Relaxed structures: P63/mmc Ti2InN(0001) on P21/c LaTaO4(100)

11 cells of Ti2InN(0001) on 2 of LaTaO4(100), with [5-4-10] along [001]; the film is strained by +1.9% and −4.9% in the plane and +1.1% along its normal. The learned potential PET-MAD placed the film on the substrate, for up to three pairs of terminations. DFT then relaxed up to 6 Å on each side of the interface, with the rest of the substrate held and the rest of the film rigid, and the same atoms of each slab alone.

The interface (22 In, 24 La, 22 N, 96 O, 24 Ta and 44 Ti atoms), relaxed in r2SCAN+rVV10:
232
Lattice="0 7.7989 0 -11.1223 0 0 0 0 48" pbc="T T F"
O -11.079 1.826 7.098
O -5.517 1.826 7.098
O -8.385 5.723 7.098
O -2.824 5.723 7.098
O -8.281 1.549 7.414
O -2.72 1.549 7.414
O -5.62 5.449 7.413
O -0.059 5.449 7.413
La -7.017 3.585 7.71
La -1.456 3.585 7.71
La -6.885 7.484 7.717
La -1.324 7.484 7.717
Ta -9.809 1.712 8.524
Ta -4.247 1.712 8.524
Ta -9.654 5.61 8.526
Ta -4.093 5.61 8.526
O -9.312 3.674 8.619
O -3.75 3.674 8.619
O -10.151 7.573 8.616
O -4.59 7.573 8.616
O -6.008 2.254 9.546
O -0.446 2.254 9.546
O -7.895 6.155 9.548
O -2.334 6.155 9.548
O -8.781 1.475 10.257
O -3.22 1.475 10.257
O -10.682 5.376 10.258
O -5.121 5.376 10.258
O -6.486 0.027 11.148
O -0.924 0.027 11.148
O -7.417 3.927 11.149
O -1.855 3.927 11.149
Ta -7.049 1.917 11.166
Ta -1.488 1.917 11.166
Ta -6.853 5.817 11.168
Ta -1.292 5.817 11.168
O -5.617 2.197 12.428
O -0.056 2.197 12.428
O -8.286 6.096 12.428
O -2.725 6.096 12.428
La -9.851 0.104 12.476
La -4.29 0.104 12.476
La -9.613 4.004 12.476
La -4.052 4.004 12.476
O -8.25 1.884 12.769
O -2.689 1.884 12.769
O -5.653 5.783 12.769
O -0.092 5.783 12.769
O -11.03 0.253 14.52
O -5.469 0.253 14.52
O -8.434 4.153 14.52
O -2.873 4.153 14.52
La -7.07 2.033 14.813
La -1.509 2.033 14.813
La -6.833 5.932 14.813
La -1.271 5.932 14.813
O -11.067 3.839 14.862
O -5.506 3.839 14.862
O -8.397 7.739 14.862
O -2.836 7.739 14.862
Ta -9.821 0.177 16.125
Ta -4.26 0.177 16.125
O -9.263 2.111 16.131
O -3.702 2.111 16.131
Ta -9.643 4.077 16.125
Ta -4.082 4.077 16.125
O -10.201 6.011 16.131
O -4.64 6.011 16.131
O -6.032 0.714 16.975
O -0.471 0.714 16.975
O -7.871 4.613 16.975
O -2.31 4.613 16.975
O -10.651 3.814 17.781
O -5.09 3.814 17.781
O -8.813 7.713 17.781
O -3.252 7.713 17.781
Ta -7.04 0.451 18.631
Ta -1.479 0.451 18.631
O -7.421 2.416 18.626
O -1.86 2.416 18.626
Ta -6.863 4.35 18.631
Ta -1.301 4.35 18.631
O -6.482 6.316 18.626
O -0.921 6.316 18.626
O -5.617 0.688 19.894
O -0.056 0.688 19.894
La -9.613 2.494 19.943
La -4.052 2.494 19.943
O -8.286 4.587 19.894
O -2.725 4.587 19.894
La -9.851 6.394 19.943
La -4.29 6.394 19.943
O -8.25 0.375 20.236
O -2.689 0.375 20.236
O -5.653 4.274 20.236
O -0.092 4.274 20.236
O -8.434 2.643 21.987
O -2.873 2.643 21.987
O -11.03 6.543 21.987
O -5.469 6.543 21.987
La -7.07 0.524 22.28
La -1.509 0.524 22.28
O -11.067 2.33 22.329
O -5.506 2.33 22.329
La -6.833 4.423 22.28
La -1.271 4.423 22.28
O -8.397 6.23 22.329
O -2.836 6.23 22.329
O -9.94 4.462 23.548
Ta -4.106 2.541 23.58
Ta -9.615 2.555 23.582
O -4.652 4.486 23.599
Ta -9.809 6.436 23.595
Ta -4.279 6.431 23.579
O -9.434 0.568 23.659
O -3.761 0.608 23.671
O -2.504 3.114 24.646
O -0.304 6.249 24.691
O -5.669 6.722 24.935
O -8.252 2.754 24.968
O -5.197 2.383 25.24
O -10.878 2.507 25.196
O -3.051 6.195 25.158
O -8.63 6.356 25.266
O -1.645 0.574 25.72
O -6.685 4.536 26.099
O -7.135 0.666 26.162
Ta -1.462 2.439 26.216
La -4.247 4.442 26.286
La -9.784 4.522 26.341
Ta -1.45 6.375 26.343
La -4.188 0.454 26.362
La -9.555 0.689 26.369
Ta -6.885 2.614 26.583
Ta -6.979 6.496 26.586
O -1.172 4.373 26.757
O -10.796 6.642 27.215
O -3.107 2.427 27.39
O -8.744 2.747 27.833
O -5.114 6.392 27.795
O -0.497 1.994 27.89
O -2.167 7.244 27.948
O -5.622 1.687 27.967
O -8.096 5.565 28.037
Ti -4.304 2.933 29.113
Ti -1.104 3.826 29.061
Ti -2.193 0.965 29.202
Ti -7.186 2.289 29.241
Ti -6.271 5.149 29.209
Ti -3.273 5.918 29.178
Ti -0.105 6.617 29.164
Ti -5.342 0.173 29.289
Ti -10.182 1.66 29.304
Ti -9.185 4.428 29.333
Ti -8.275 7.218 29.322
N -0.509 0.474 30.324
N -2.501 2.644 30.269
N -4.553 4.687 30.323
N -1.524 5.465 30.267
N -8.576 1.147 30.433
N -10.634 3.317 30.367
N -7.561 3.95 30.437
N -9.63 6.103 30.411
N -6.59 6.779 30.436
N -3.575 7.552 30.366
N -5.548 1.863 30.527
Ti -2.839 4.255 31.407
Ti -1.863 7.09 31.44
Ti -6.925 0.676 31.526
Ti -3.835 1.426 31.474
Ti -0.844 2.143 31.466
Ti -8.944 2.817 31.546
Ti -5.862 3.564 31.486
Ti -11.004 4.952 31.466
Ti -4.871 6.355 31.499
Ti -9.969 7.782 31.509
Ti -7.929 5.643 31.555
In -5.213 0.27 33.891
In -2.179 0.979 33.891
In -10.268 1.688 33.891
In -7.235 2.397 33.891
In -4.202 3.106 33.891
In -1.168 3.815 33.891
In -9.257 4.524 33.891
In -6.224 5.233 33.891
In -3.191 5.942 33.891
In -0.157 6.651 33.891
In -8.246 7.36 33.891
Ti -9.937 0.018 36.259
Ti -6.903 0.727 36.259
Ti -3.87 1.436 36.259
Ti -0.837 2.145 36.259
Ti -8.926 2.854 36.259
Ti -5.892 3.563 36.259
Ti -2.859 4.272 36.259
Ti -10.948 4.981 36.259
Ti -7.915 5.69 36.259
Ti -4.881 6.399 36.259
Ti -1.848 7.108 36.259
N -0.502 0.479 37.392
N -8.591 1.188 37.392
N -5.557 1.897 37.392
N -2.524 2.606 37.392
N -10.613 3.315 37.392
N -7.58 4.024 37.392
N -4.546 4.733 37.392
N -1.513 5.442 37.392
N -9.602 6.151 37.392
N -6.568 6.86 37.392
N -3.535 7.569 37.392
Ti -5.221 0.232 38.515
Ti -2.187 0.941 38.515
Ti -10.276 1.65 38.515
Ti -7.243 2.359 38.515
Ti -4.209 3.067 38.515
Ti -1.176 3.776 38.515
Ti -9.265 4.486 38.515
Ti -6.232 5.194 38.515
Ti -3.198 5.904 38.515
Ti -0.165 6.612 38.515
Ti -8.254 7.322 38.515
In -6.905 0.695 40.99
In -3.872 1.404 40.99
In -0.838 2.113 40.99
In -8.927 2.822 40.99
In -5.894 3.531 40.99
In -2.86 4.24 40.99
In -10.949 4.949 40.99
In -7.916 5.658 40.99
In -4.883 6.367 40.99
In -1.849 7.076 40.99
In -9.938 7.785 40.99

The strained slab of P63/mmc Ti2InN(0001) alone (22 In, 22 N and 44 Ti atoms), relaxed in r2SCAN+rVV10:
88
Lattice="0 7.7989 0 -11.1223 0 0 0 0 25.6" pbc="T T F"
Ti -5.268 0.217 6.917
Ti -2.235 0.925 6.918
Ti -10.324 1.635 6.918
Ti -7.29 2.344 6.917
Ti -4.257 3.053 6.917
Ti -1.223 3.762 6.917
Ti -9.313 4.471 6.917
Ti -6.279 5.18 6.917
Ti -3.246 5.888 6.918
Ti -0.212 6.598 6.917
Ti -8.301 7.306 6.918
N -0.554 0.461 8.033
N -8.643 1.17 8.033
N -5.61 1.879 8.033
N -2.576 2.588 8.033
N -10.666 3.297 8.033
N -7.632 4.006 8.032
N -4.599 4.715 8.033
N -1.565 5.424 8.033
N -9.655 6.133 8.033
N -6.62 6.842 8.033
N -3.588 7.551 8.033
Ti -6.96 0.705 9.159
Ti -3.926 1.414 9.16
Ti -0.893 2.123 9.159
Ti -8.982 2.832 9.159
Ti -5.949 3.541 9.159
Ti -2.915 4.25 9.159
Ti -11.004 4.959 9.159
Ti -7.971 5.668 9.159
Ti -4.938 6.377 9.159
Ti -1.904 7.085 9.16
Ti -9.993 7.795 9.159
In -5.262 0.267 11.556
In -2.229 0.976 11.556
In -10.318 1.685 11.556
In -7.284 2.394 11.556
In -4.251 3.103 11.556
In -1.218 3.812 11.556
In -9.306 4.521 11.556
In -6.273 5.23 11.556
In -3.24 5.939 11.556
In -0.207 6.648 11.556
In -8.295 7.357 11.556
Ti -9.986 0.015 13.924
Ti -6.953 0.724 13.924
Ti -3.919 1.433 13.924
Ti -0.886 2.142 13.924
Ti -8.975 2.851 13.924
Ti -5.941 3.56 13.924
Ti -2.908 4.269 13.924
Ti -10.997 4.978 13.924
Ti -7.964 5.687 13.924
Ti -4.93 6.396 13.924
Ti -1.897 7.105 13.924
N -0.551 0.476 15.057
N -8.64 1.185 15.057
N -5.606 1.894 15.057
N -2.573 2.603 15.057
N -10.662 3.312 15.057
N -7.629 4.021 15.057
N -4.595 4.73 15.057
N -1.562 5.439 15.057
N -9.651 6.148 15.057
N -6.618 6.857 15.057
N -3.584 7.566 15.057
Ti -5.27 0.229 16.18
Ti -2.236 0.938 16.18
Ti -10.325 1.647 16.18
Ti -7.292 2.356 16.18
Ti -4.258 3.064 16.18
Ti -1.225 3.773 16.18
Ti -9.314 4.482 16.18
Ti -6.281 5.191 16.18
Ti -3.247 5.901 16.18
Ti -0.214 6.609 16.18
Ti -8.303 7.319 16.18
In -6.954 0.692 18.655
In -3.921 1.401 18.655
In -0.887 2.11 18.655
In -8.976 2.819 18.655
In -5.943 3.528 18.655
In -2.91 4.237 18.655
In -10.998 4.946 18.655
In -7.965 5.655 18.655
In -4.932 6.364 18.655
In -1.899 7.073 18.655
In -9.987 7.782 18.655
